Relaxed surfaces of Ti4AlSi7 (Pmm2)

Miller indices refer to the conventional cell with roughly a = 3.6 Å, b = 3.6 Å, c = 13.5 Å. A slab's termination, or an adsorbate's site, needn't be the most stable one. Unless it was free, the lattice is the bulk crystal's, which may come from another functional.

A (113) slab (5 Al, 35 Si and 20 Ti atoms), relaxed in r2SCAN with the first 12 atoms held:
60
Lattice="5.0517 0 0 2.5124 15.4637 0 0 0 23.867" pbc="T T F"
Ti 5.065 1.023 11.843
Si 1.274 3.442 11.754
Ti 3.795 8.681 11.801
Si 5.056 11.263 11.804
Si 2.535 6.329 11.928
Si 5.061 6.348 11.939
Si 3.791 14.081 11.939
Al 6.317 14.059 11.927
Ti 2.53 11.657 12.025
Si 2.539 1.411 12.061
Ti 3.8 3.985 12.059
Si 6.321 9.236 12.113
Si 1.295 5.996 7.24
Si 5.019 13.805 7.267
Al 3.652 1.025 7.379
Si 1.117 1.14 7.385
Ti 5.139 3.601 7.549
Si 2.617 4.035 7.469
Si 2.565 8.78 7.513
Si 5.073 8.788 7.542
Ti 3.811 11.19 7.557
Si 6.308 11.765 7.553
Ti 2.503 14.07 7.679
Ti 3.819 6.435 7.767
Ti 2.552 2.289 9.609
Si 3.813 4.636 9.559
Ti 6.342 9.937 9.627
Si 2.507 12.436 9.595
Si 2.548 7.591 9.729
Si 5.084 7.58 9.727
Al 3.805 15.33 9.652
Si 6.325 15.33 9.689
Si 5.079 2.588 9.834
Ti 1.307 5.221 9.843
Ti 5.057 12.882 9.799
Si 3.806 10.419 9.927
Si 3.793 2.266 13.94
Ti 1.241 7.446 14.025
Si 2.527 10.096 14.033
Si 2.518 5.086 14.141
Si 5.049 5.075 14.133
Ti 5.03 15.267 14.078
Ti 1.26 2.725 14.223
Al 3.769 12.805 14.215
Si 6.293 12.84 14.192
Si 5.078 0.236 14.288
Si 3.795 8.043 14.29
Ti 5.046 10.387 14.259
Ti 3.798 6.237 16.088
Ti 2.499 14.068 16.208
Ti 3.757 1.457 16.291
Si 2.527 3.878 16.335
Ti 2.489 9.042 16.3
Si 1.245 0.944 16.386
Si 5.055 3.881 16.363
Si 5.05 8.605 16.364
Si 3.59 11.487 16.465
Al 6.122 11.681 16.478
Si 1.281 6.611 16.599
Si 5.068 14.395 16.615

A (001) slab (1 Al, 7 Si and 4 Ti atoms), relaxed in r2SCAN with the first 4 atoms held:
12
Lattice="3.5689 0 0 0 3.5752 0 0 0 26.5607" pbc="T T F"
Ti 0 1.788 11.94
Si 1.784 0 12.577
Si 1.784 1.788 14.192
Ti 0 0 14.644
Si 0 1.788 7.534
Ti 1.784 0 7.977
Si 0 0 9.964
Si 1.784 1.788 9.96
Si 1.784 0 16.748
Al 0 1.788 16.709
Ti 1.784 1.788 18.787
Si 0 0 19.064

A (012) slab (4 Al, 28 Si and 16 Ti atoms), relaxed in r2SCAN with the first 20 atoms held:
48
Lattice="3.5689 0 0 0 15.2589 0 0 0 26.5612" pbc="T T F"
Si 1.784 7.174 10.907
Al 0 14.805 10.907
Ti 0 2.192 11.527
Ti 1.784 9.76 11.559
Ti 0 5.418 11.839
Ti 1.784 12.972 11.879
Si 1.784 0.362 12.497
Si 0 7.992 12.497
Si 0 11.149 12.846
Si 1.784 3.429 12.894
Si 1.784 5.693 13.717
Si 0 13.417 13.667
Al 0 1.222 14.065
Si 1.784 8.85 14.066
Ti 0 3.867 14.685
Ti 1.784 11.435 14.718
Ti 0 7.094 14.997
Ti 1.784 14.648 15.037
Si 1.784 2.038 15.656
Si 0 9.668 15.655
Si 1.784 2.199 7.446
Si 0 9.821 7.439
Al 0 13.099 7.588
Si 1.784 5.617 7.75
Ti 0 0.543 8.292
Ti 1.784 8.141 8.433
Ti 0 3.719 8.73
Ti 1.784 11.239 8.793
Si 0 6.312 9.246
Si 1.784 13.932 9.185
Si 1.784 1.783 9.735
Si 0 9.503 9.736
Si 1.784 4.058 10.544
Si 0 11.812 10.491
Si 0 12.778 16.018
Si 1.784 4.995 16.13
Si 1.784 7.29 16.838
Si 0 15.053 16.826
Al 0 2.901 17.287
Si 1.784 10.545 17.304
Ti 1.784 13.136 17.823
Ti 0 5.57 17.904
Ti 0 8.727 18.117
Ti 1.784 1.034 18.243
Si 0 11.255 18.806
Si 1.784 3.668 18.877
Si 1.784 7.13 19.148
Si 0 14.666 19.125

A (111) slab (5 Al, 35 Si and 20 Ti atoms), relaxed in r2SCAN with the first 20 atoms held:
60
Lattice="5.0517 0 0 2.5214 13.7144 0 0 0 26.3553" pbc="T T F"
Al 1.274 2.138 11.553
Si 3.8 2.162 11.557
Si 2.535 8.997 11.553
Si 5.061 9.019 11.557
Si 1.274 6.206 12.315
Si 2.535 13.164 12.334
Ti 3.8 6.819 12.43
Ti 5.061 13.609 12.417
Ti 5.065 3.945 13.176
Ti 6.326 10.718 13.161
Si 2.539 4.382 13.258
Si 3.8 11.344 13.278
Si 1.279 1.697 14.04
Al 3.804 1.673 14.036
Si 5.065 8.532 14.036
Si 2.539 8.553 14.04
Si 3.804 5.741 14.798
Si 5.065 12.699 14.817
Ti 1.279 6.354 14.913
Ti 2.539 13.143 14.9
Si 4.929 0.277 7.309
Si 1.33 7.103 7.293
Ti 2.412 0.664 7.56
Ti 3.836 7.621 7.653
Si 2.626 5.285 8.142
Si 3.74 12.187 8.203
Ti 5.164 4.981 8.345
Ti 6.298 11.711 8.379
Si 1.28 2.641 8.866
Al 3.818 2.611 8.858
Si 2.541 9.467 8.995
Si 5.086 9.461 8.987
Si 3.809 6.627 9.906
Si 5.013 13.561 9.902
Ti 5.049 0.301 9.951
Ti 6.361 7.239 9.991
Ti 2.541 4.411 10.686
Ti 3.802 11.186 10.707
Si 5.072 4.788 10.813
Si 6.319 11.771 10.854
Ti 3.806 10.263 15.641
Ti 2.556 3.51 15.694
Si 5.107 4.022 15.796
Si 6.356 10.961 15.797
Si 2.549 8.069 16.449
Al 1.292 1.201 16.515
Si 3.813 1.243 16.534
Si 5.071 8.085 16.457
Ti 3.802 5.874 17.384
Ti 5.011 12.644 17.424
Si 1.28 5.307 17.656
Si 2.483 12.222 17.661
Ti 6.315 9.754 18.017
Ti 5.086 3.002 18.096
Si 3.808 10.321 18.339
Si 2.588 3.329 18.371
Si 2.524 7.609 18.809
Si 5.067 7.631 18.81
Al 3.862 0.705 18.981
Si 1.334 0.857 18.972

A (114) slab (6 Al, 42 Si and 24 Ti atoms), relaxed in r2SCAN with the first 27 atoms held:
72
Lattice="5.0517 0 0 -0.0179 16.8459 0 0 0 26.6078" pbc="T T F"
Al 3.787 14.231 11.158
Si 1.261 14.251 11.173
Ti -0.004 16.649 11.392
Si 1.274 2.212 11.62
Si 2.539 0.159 11.659
Ti 3.8 2.711 11.994
Si 0.009 5.07 12.183
Si 2.535 5.052 12.17
Ti 3.795 7.4 12.352
Si 1.27 7.91 12.734
Si 0.004 9.96 12.692
Ti 2.53 10.321 12.963
Al 1.265 12.716 13.18
Si 3.791 12.736 13.194
Ti 2.526 15.134 13.413
Si 3.804 0.697 13.641
Si 0 15.49 13.681
Ti 1.279 1.196 14.015
Si 0.013 3.537 14.191
Si 2.539 3.555 14.204
Ti 1.274 5.885 14.373
Si 2.535 8.445 14.713
Si 3.8 6.395 14.755
Ti 0.009 8.807 14.984
Si 1.27 11.221 15.215
Al 3.795 11.201 15.201
Ti 0.004 13.619 15.435
Si 2.606 3.424 7.534
Si 1.323 5.45 7.519
Ti 0.115 3.121 7.575
Ti 3.848 5.707 8.086
Si 0.06 8.081 8.12
Si 2.577 8.079 8.097
Ti 3.826 10.45 8.478
Si 1.273 11.005 8.542
Si 5.035 13.062 8.528
Ti 2.518 13.273 8.987
Al 1.138 15.695 9.008
Si 3.667 15.826 9.064
Ti 2.572 1.365 9.366
Si 0.061 1.484 9.461
Si 3.848 3.675 9.665
Ti 1.327 4.234 9.962
Si 0.048 6.598 10.161
Si 2.57 6.611 10.16
Ti 1.304 8.93 10.36
Si 3.815 9.368 10.724
Si 2.517 11.401 10.66
Ti 0.015 11.821 10.915
Si 2.555 14.03 15.715
Si 1.264 16.084 15.652
Ti 3.78 16.502 16.002
Si -0.001 2 16.222
Si 2.531 1.995 16.21
Ti 3.781 4.351 16.402
Si 1.293 4.891 16.729
Si -0.006 6.916 16.728
Ti 2.502 7.222 16.971
Si 3.655 9.709 17.284
Ti 2.518 12.154 17.385
Al 1.133 9.69 17.521
Si 0.042 12.401 17.817
Si 3.781 14.428 17.886
Ti 1.236 14.974 17.875
Si 0.015 0.533 18.252
Si 2.552 0.518 18.265
Ti 1.289 2.906 18.296
Ti 0.002 5.567 18.85
Si 3.809 3.177 18.855
Si 2.529 5.237 18.913
Al 3.962 8.085 19.171
Si 1.505 7.586 19.49

A (114) slab (6 Al, 42 Si and 24 Ti atoms), relaxed in r2SCAN with the first 27 atoms held:
72
Lattice="5.0517 0 0 -0.0179 16.8459 0 0 0 26.6102" pbc="T T F"
Ti 2.521 13.351 11.176
Al 1.256 15.746 11.392
Si 3.782 15.766 11.407
Ti 2.535 1.318 11.626
Si 0.009 1.674 11.893
Si 3.795 3.727 11.854
Ti 1.27 4.226 12.228
Si 0.004 6.567 12.404
Si 2.53 6.585 12.417
Ti 1.265 8.915 12.586
Si 2.526 11.475 12.926
Si 3.791 9.425 12.968
Ti 0 11.836 13.197
Al 3.787 14.231 13.413
Si 1.261 14.251 13.428
Ti -0.004 16.649 13.647
Si 2.539 0.159 13.914
Si 1.274 2.212 13.875
Ti 3.8 2.711 14.249
Si 0.009 5.07 14.438
Si 2.535 5.052 14.425
Ti 3.795 7.4 14.607
Si 0.004 9.96 14.947
Si 1.27 7.91 14.989
Ti 2.53 10.321 15.218
Al 1.265 12.716 15.435
Si 3.791 12.736 15.449
Si 4.05 2.502 7.129
Al 1.462 2.046 7.432
Ti 2.602 4.535 7.737
Si 0.048 4.846 7.686
Si 3.809 6.881 7.74
Ti 1.271 7.234 8.29
Si 0.016 9.597 8.346
Si 2.529 9.586 8.364
Ti 1.274 11.969 8.714
Si 3.77 12.542 8.782
Si 2.466 14.584 8.787
Al 3.639 0.412 9.055
Ti 5.01 14.81 9.228
Si 1.113 0.424 9.336
Ti -0.001 2.885 9.636
Si 2.527 3.202 9.876
Si 1.248 5.239 9.854
Ti 3.813 5.754 10.204
Si 0.013 8.12 10.388
Si 2.543 8.11 10.385
Ti 3.806 10.453 10.59
Si 5.024 12.933 10.902
Si 1.268 10.89 10.957
Ti 2.506 15.151 15.696
Si 3.786 0.757 15.887
Si 0.011 15.554 15.954
Ti 1.246 1.173 16.233
Si 2.499 3.514 16.443
Si 5.033 3.503 16.443
Ti 1.217 5.862 16.634
Si 3.756 6.439 16.938
Si 2.524 8.625 17.131
Ti 0.007 8.748 17.235
Si 1.153 11.145 17.541
Al 3.674 11.249 17.585
Ti -0.011 13.685 17.625
Si 2.55 13.922 18.077
Si 1.238 15.962 18.121
Ti 3.745 16.488 18.106
Si 2.493 2.027 18.484
Si 5.033 2.035 18.508
Ti 3.753 4.403 18.512
Ti 2.434 6.996 19.027
Si 1.228 4.663 19.085
Si 4.994 6.686 19.066

A (112) slab (5 Al, 35 Si and 20 Ti atoms), relaxed in r2SCAN with the first 24 atoms held:
60
Lattice="5.0517 0 0 -0.009 14.3953 0 0 0 26.2644" pbc="T T F"
Si 0.004 12.542 10.934
Ti 2.53 12.965 11.092
Ti 3.795 9.99 11.326
Si 1.27 10.586 11.55
Si 0.009 7.706 11.819
Si 2.535 7.685 11.811
Si 1.274 4.805 12.08
Ti 3.8 5.389 12.299
Ti 0.013 2.429 12.539
Si 2.539 2.846 12.695
Al 3.804 0.042 12.993
Si 1.279 0.065 13.002
Si 2.535 11.655 13.299
Ti 0.009 12.078 13.458
Ti 1.274 9.103 13.691
Si 3.8 9.7 13.915
Si 0.013 6.798 14.176
Si 2.539 6.819 14.184
Si 3.804 3.919 14.446
Ti 1.279 4.502 14.664
Ti 2.544 1.542 14.904
Si 0.018 1.959 15.06
Al 1.274 13.551 15.358
Si 3.8 13.574 15.367
Si 1.303 6.591 7.293
Ti 3.821 7.021 7.73
Si 2.593 4.664 7.81
Ti 0.059 4.292 7.933
Al 3.627 1.731 8.107
Si 1.11 1.87 8.11
Si 2.495 13.457 8.427
Ti 5.023 13.803 8.779
Si 3.791 11.512 9.049
Ti 1.298 10.955 9.099
Si 0.049 8.604 9.351
Si 2.548 8.595 9.371
Si 3.811 5.639 9.776
Ti 1.302 6.23 9.972
Ti 2.544 3.323 10.15
Si 0.022 3.643 10.331
Al 1.277 0.947 10.545
Si 3.796 0.955 10.579
Si -0.003 10.852 15.693
Ti 2.517 11.162 15.853
Ti 3.776 8.224 16.058
Si 1.266 8.849 16.247
Si 0 5.924 16.478
Si 2.534 5.917 16.466
Ti 3.765 3.597 17
Si 1.242 3.022 17.097
Ti 0.002 0.67 17.206
Si 2.57 1.033 17.537
Si 1.087 12.57 17.798
Al 3.627 12.77 17.808
Ti 5.014 10.127 18.091
Si 2.514 9.675 18.214
Ti 1.265 7.298 18.289
Si 2.51 5.079 18.714
Si 5.045 5.084 18.726
Si 3.82 7.717 18.733

A (115) slab (6 Al, 42 Si and 24 Ti atoms), relaxed in r2SCAN with the first 28 atoms held:
72
Lattice="5.0517 0 0 2.5034 18.4717 0 0 0 26.6284" pbc="T T F"
Si 5.043 17.581 11.341
Si 3.791 8.423 11.414
Si 1.274 1.154 11.526
Si 2.526 10.465 11.596
Ti 5.052 10.795 11.905
Ti 3.8 1.609 11.953
Si 2.535 3.917 12.384
Si 5.061 3.933 12.399
Al 3.787 13.151 12.383
Si 6.312 13.169 12.4
Ti 3.795 6.231 12.821
Ti 5.047 15.529 12.88
Si 2.521 15.854 13.184
Si 1.27 6.696 13.257
Si 5.056 8.738 13.44
Si 6.308 17.899 13.37
Ti 2.53 9.068 13.749
Ti 3.782 18.354 13.796
Si 2.539 2.206 14.242
Si 5.065 2.19 14.227
Si 3.791 11.442 14.243
Al 6.317 11.424 14.226
Ti 1.274 4.504 14.665
Ti 2.526 13.802 14.723
Si 5.052 14.127 15.027
Si 3.8 4.969 15.1
Si 3.787 16.172 15.213
Si 2.535 7.011 15.283
Ti 5.176 2.528 7.624
Si 2.616 2.846 7.608
Si 1.327 4.858 7.809
Ti 3.853 5.045 8.399
Si 6.422 16.954 8.556
Si 2.574 7.393 8.671
Si 5.112 7.379 8.696
Al 3.87 16.677 8.74
Ti 2.586 0.631 9.214
Si 5.116 0.686 9.322
Ti 3.817 9.71 9.298
Si 6.307 10.263 9.448
Si 5 12.289 9.666
Si 3.86 2.858 9.756
Ti 1.338 3.38 10.113
Ti 2.49 12.473 10.124
Al 6.126 14.886 10.206
Si 3.607 14.904 10.543
Si 2.573 5.703 10.561
Si 5.098 5.693 10.562
Ti 1.292 7.994 11.013
Ti 2.506 17.28 11.079
Ti 5.036 7.311 15.543
Ti 6.291 16.587 15.597
Si 2.518 0.409 16.052
Si 5.04 0.417 16.058
Si 6.144 9.713 16.09
Al 3.619 9.683 16.406
Ti 3.771 2.736 16.508
Ti 5.034 12.117 16.504
Si 1.259 3.23 16.849
Si 2.56 12.324 16.958
Si 5.081 5.405 17.264
Si 6.296 14.322 17.253
Ti 3.746 14.848 17.298
Ti 2.569 5.487 17.401
Al 1.358 7.919 17.866
Si 2.483 17.191 17.92
Si 5.026 17.185 17.944
Si 3.911 7.637 18.08
Ti 1.247 1.058 18.218
Si 3.776 1.248 18.805
Si 2.492 3.261 19.003
Ti 4.988 3.578 18.987

A (115) slab (6 Al, 42 Si and 24 Ti atoms), relaxed in r2SCAN with the first 30 atoms held:
72
Lattice="5.0517 0 0 2.5034 18.4717 0 0 0 25.3376" pbc="T T F"
Si 2.539 2.206 10.614
Si 5.065 2.19 10.599
Si 3.791 11.442 10.615
Al 6.317 11.424 10.598
Ti 1.274 4.504 11.036
Ti 2.526 13.802 11.095
Si 5.052 14.127 11.399
Si 3.8 4.969 11.472
Si 3.787 16.172 11.585
Si 2.535 7.011 11.655
Ti 5.061 7.341 11.964
Ti 6.312 16.627 12.011
Si 2.544 0.463 12.442
Al 3.795 9.697 12.441
Si 5.07 0.479 12.457
Si 6.321 9.715 12.458
Ti 3.804 2.777 12.88
Ti 5.056 12.075 12.938
Si 2.53 12.4 13.243
Si 1.279 3.242 13.315
Si 6.317 14.445 13.428
Si 5.065 5.284 13.498
Ti 2.539 5.614 13.807
Ti 3.791 14.9 13.854
Al 1.274 7.97 14.284
Si 3.8 7.988 14.301
Si 2.526 17.207 14.285
Si 5.052 17.224 14.301
Ti 1.283 1.05 14.723
Ti 2.535 10.348 14.781
Ti 1.326 8.242 7.644
Si 5.1 17.807 7.647
Si 3.82 8.522 7.655
Ti 2.607 17.492 7.652
Si 1.305 1.346 7.85
Si 2.546 10.603 7.87
Ti 3.829 1.545 8.441
Ti 5.066 10.72 8.359
Al 3.701 13.131 8.625
Si 2.547 3.895 8.697
Si 5.094 3.897 8.72
Si 6.238 13.24 8.673
Ti 3.807 6.226 9.228
Ti 5.087 15.571 9.256
Si 2.572 15.681 9.368
Si 1.289 6.601 9.531
Si 5.037 8.673 9.839
Si 6.348 17.832 9.793
Ti 2.536 9.065 10.093
Ti 3.825 18.352 10.154
Si 3.837 1.528 15.125
Si 5.083 10.696 15.074
Si 2.533 3.545 15.333
Si 3.796 12.756 15.255
Ti 6.312 13.095 15.539
Ti 5.038 3.831 15.614
Si 1.132 6.26 16.186
Si 5.082 15.452 16.205
Si 2.572 15.509 16.281
Al 3.66 6.227 16.426
Ti 6.341 17.839 16.48
Ti 5.054 8.687 16.569
Si 2.57 8.869 17.023
Si 3.81 18.104 17.055
Si 5.068 1.645 17.322
Ti 2.544 1.999 17.315
Si 6.308 10.927 17.337
Ti 3.766 11.361 17.313
Si 2.533 13.631 17.812
Al 1.461 4.457 17.888
Si 5.226 13.414 17.89
Si 4.06 3.908 18.167

A (221) slab (9 Al, 63 Si and 36 Ti atoms), relaxed in r2SCAN with the first 41 atoms held:
108
Lattice="5.0517 0 0 2.5214 27.0777 0 0 0 26.2615" pbc="T T F"
Si 5.061 5.382 10.971
Si 3.795 20.533 11.122
Ti 6.321 21.153 11.18
Si 2.535 9.585 11.365
Si 5.061 9.607 11.367
Ti 3.795 25.103 11.55
Si 6.321 25.737 11.61
Si 2.535 13.806 11.761
Ti 5.061 14.256 11.803
Al 1.274 2.755 11.994
Si 3.8 2.779 11.996
Ti 2.535 18.359 12.187
Si 5.061 18.803 12.229
Si 1.274 6.876 12.38
Ti 3.8 7.497 12.438
Si 2.535 23.006 12.622
Si 5.061 23.028 12.624
Ti 1.274 11.446 12.808
Si 3.8 12.081 12.867
Si 0.013 0.15 13.018
Ti 2.539 0.6 13.06
Si 3.8 16.2 13.253
Al 6.326 16.176 13.251
Ti 5.065 4.703 13.444
Si 2.539 5.146 13.486
Si 6.326 20.297 13.637
Ti 3.8 20.918 13.695
Si 5.065 9.349 13.88
Si 2.539 9.371 13.882
Ti 6.326 24.867 14.065
Si 3.8 25.502 14.125
Si 5.065 13.571 14.275
Ti 2.539 14.021 14.317
Si 1.279 2.544 14.511
Al 3.804 2.519 14.508
Ti 5.065 18.124 14.702
Si 2.539 18.567 14.743
Si 3.804 6.64 14.894
Ti 1.279 7.261 14.953
Si 2.539 22.792 15.139
Si 5.065 22.77 15.137
Si 1.337 7.36 7.29
Ti 3.842 7.905 7.603
Si 3.829 12.54 7.789
Si 4.91 0.534 7.927
Ti 1.302 11.973 7.982
Ti 2.396 0.956 8.136
Al 6.301 16.61 8.231
Si 2.626 5.607 8.287
Si 3.772 16.753 8.256
Ti 5.163 5.323 8.506
Si 6.315 20.76 8.512
Si 2.573 9.834 8.806
Si 5.103 9.839 8.81
Ti 3.783 21.292 8.809
Si 5.108 14.174 8.973
Si 3.726 25.898 8.967
Ti 6.277 25.427 9.169
Si 1.279 3.044 9.28
Al 3.816 3.005 9.26
Ti 2.584 14.471 9.279
Si 2.554 18.957 9.416
Ti 5.071 18.617 9.662
Si 3.805 7.107 9.928
Ti 1.313 7.695 9.971
Si 5.054 23.247 10.003
Si 2.515 23.261 10.017
Ti 3.804 11.706 10.352
Si 1.25 12.375 10.395
Si 2.477 0.346 10.543
Ti 5.04 0.796 10.554
Al 3.8 16.409 10.731
Si 6.325 16.448 10.738
Ti 2.535 4.953 10.916
Ti 3.801 11.229 15.32
Si 1.299 11.927 15.407
Si 5.116 26.908 15.514
Ti 0.04 0.326 15.556
Al 3.797 15.919 15.76
Si 6.319 15.968 15.771
Ti 2.534 4.53 15.949
Si 5.083 5 15.999
Ti 6.315 20.646 16.211
Si 2.538 9.12 16.316
Si 5.059 9.14 16.325
Si 3.789 20.075 16.46
Ti 3.804 24.605 16.579
Ti 5.01 13.755 16.88
Si 6.344 25.099 16.873
Si 2.48 13.33 17.129
Al 1.268 2.302 17.158
Si 3.795 2.318 17.2
Ti 2.542 17.868 17.155
Ti 3.759 7.031 17.424
Si 5.102 18.228 17.411
Si 2.528 22.533 17.519
Si 5.055 22.519 17.529
Si 1.231 6.576 17.702
Ti 1.255 10.933 17.73
Ti 2.649 0.075 17.967
Si 3.802 11.53 18.009
Si 2.648 26.692 18.099
Al 6.434 15.626 18.243
Si 3.907 15.9 18.237
Ti 4.968 4.356 18.37
Si 2.453 4.68 18.599
Si 2.513 8.896 18.708
Si 5.056 8.868 18.71

A (221) slab (9 Al, 63 Si and 36 Ti atoms), relaxed in r2SCAN with the first 40 atoms held:
108
Lattice="5.0517 0 0 2.5214 27.0777 0 0 0 25.8661" pbc="T T F"
Ti 3.795 25.103 10.912
Si 6.321 25.737 10.972
Si 2.535 13.806 11.122
Ti 5.061 14.256 11.164
Al 1.274 2.755 11.355
Si 3.8 2.779 11.358
Ti 2.535 18.359 11.549
Si 5.061 18.803 11.59
Si 1.274 6.876 11.741
Ti 3.8 7.497 11.8
Si 2.535 23.006 11.984
Si 5.061 23.028 11.986
Ti 1.274 11.446 12.17
Si 3.8 12.081 12.229
Si 0.013 0.15 12.38
Ti 2.539 0.6 12.422
Si 3.8 16.2 12.615
Al 6.326 16.176 12.613
Ti 5.065 4.703 12.806
Si 2.539 5.146 12.848
Si 6.326 20.297 12.999
Ti 3.8 20.918 13.057
Si 5.065 9.349 13.242
Si 2.539 9.371 13.244
Ti 6.326 24.867 13.427
Si 3.8 25.502 13.486
Si 5.065 13.571 13.637
Ti 2.539 14.021 13.679
Si 1.279 2.544 13.872
Al 3.804 2.519 13.87
Ti 5.065 18.124 14.064
Si 2.539 18.567 14.105
Si 3.804 6.64 14.256
Ti 1.279 7.261 14.314
Si 2.539 22.792 14.501
Si 5.065 22.77 14.499
Ti 3.804 11.211 14.684
Si 1.279 11.845 14.744
Ti 5.07 0.364 14.937
Si 5.065 26.992 14.894
Si 4.91 0.54 7.285
Ti 2.394 0.973 7.516
Al 6.157 16.5 7.607
Si 2.643 5.628 7.741
Si 3.651 16.778 7.651
Ti 5.181 5.276 7.912
Si 6.285 20.77 7.919
Ti 3.755 21.278 8.201
Si 3.717 25.898 8.319
Si 2.595 9.795 8.386
Si 5.122 9.792 8.387
Si 5.062 14.058 8.459
Ti 6.272 25.42 8.531
Si 1.287 3.047 8.673
Al 3.82 3.022 8.671
Ti 2.565 14.498 8.72
Si 2.527 18.93 8.751
Si 3.862 7.31 8.987
Ti 5.047 18.611 9.028
Ti 1.337 7.73 9.327
Si 2.498 23.244 9.389
Si 5.044 23.228 9.363
Si 1.33 12.292 9.47
Ti 3.858 11.681 9.655
Si 2.478 0.331 9.906
Ti 5.044 0.792 9.921
Al 3.825 16.408 10.105
Si 6.343 16.445 10.106
Ti 2.544 4.983 10.316
Si 5.049 5.447 10.36
Si 3.74 20.462 10.508
Ti 6.29 21.115 10.584
Si 2.551 9.592 10.785
Si 5.069 9.607 10.788
Al 3.801 15.92 15.134
Si 6.327 15.957 15.133
Ti 2.537 4.525 15.315
Si 5.084 4.983 15.356
Si 3.851 19.996 15.472
Ti 6.353 20.649 15.513
Si 2.535 9.116 15.678
Si 5.057 9.131 15.687
Ti 3.801 24.671 15.894
Si 6.372 25.285 15.92
Ti 5.003 13.733 16.231
Si 2.472 13.306 16.457
Al 1.293 2.301 16.56
Si 3.815 2.302 16.605
Ti 2.537 17.9 16.587
Ti 3.752 7.034 16.786
Si 5.056 18.167 16.923
Si 1.225 6.579 17.058
Ti 1.247 10.931 17.093
Si 2.548 22.527 17.058
Si 5.071 22.543 17.088
Si 3.794 11.524 17.376
Ti 5.14 27.071 17.364
Al 6.389 15.631 17.62
Si 3.859 15.822 17.627
Si 2.632 26.724 17.555
Ti 4.965 4.372 17.737
Ti 3.829 20.394 17.883
Si 2.448 4.705 17.962
Si 2.519 8.914 18.071
Si 5.056 8.866 18.071
Si 6.349 19.834 18.072
Ti 6.407 24.478 18.252
Si 3.875 24.95 18.557
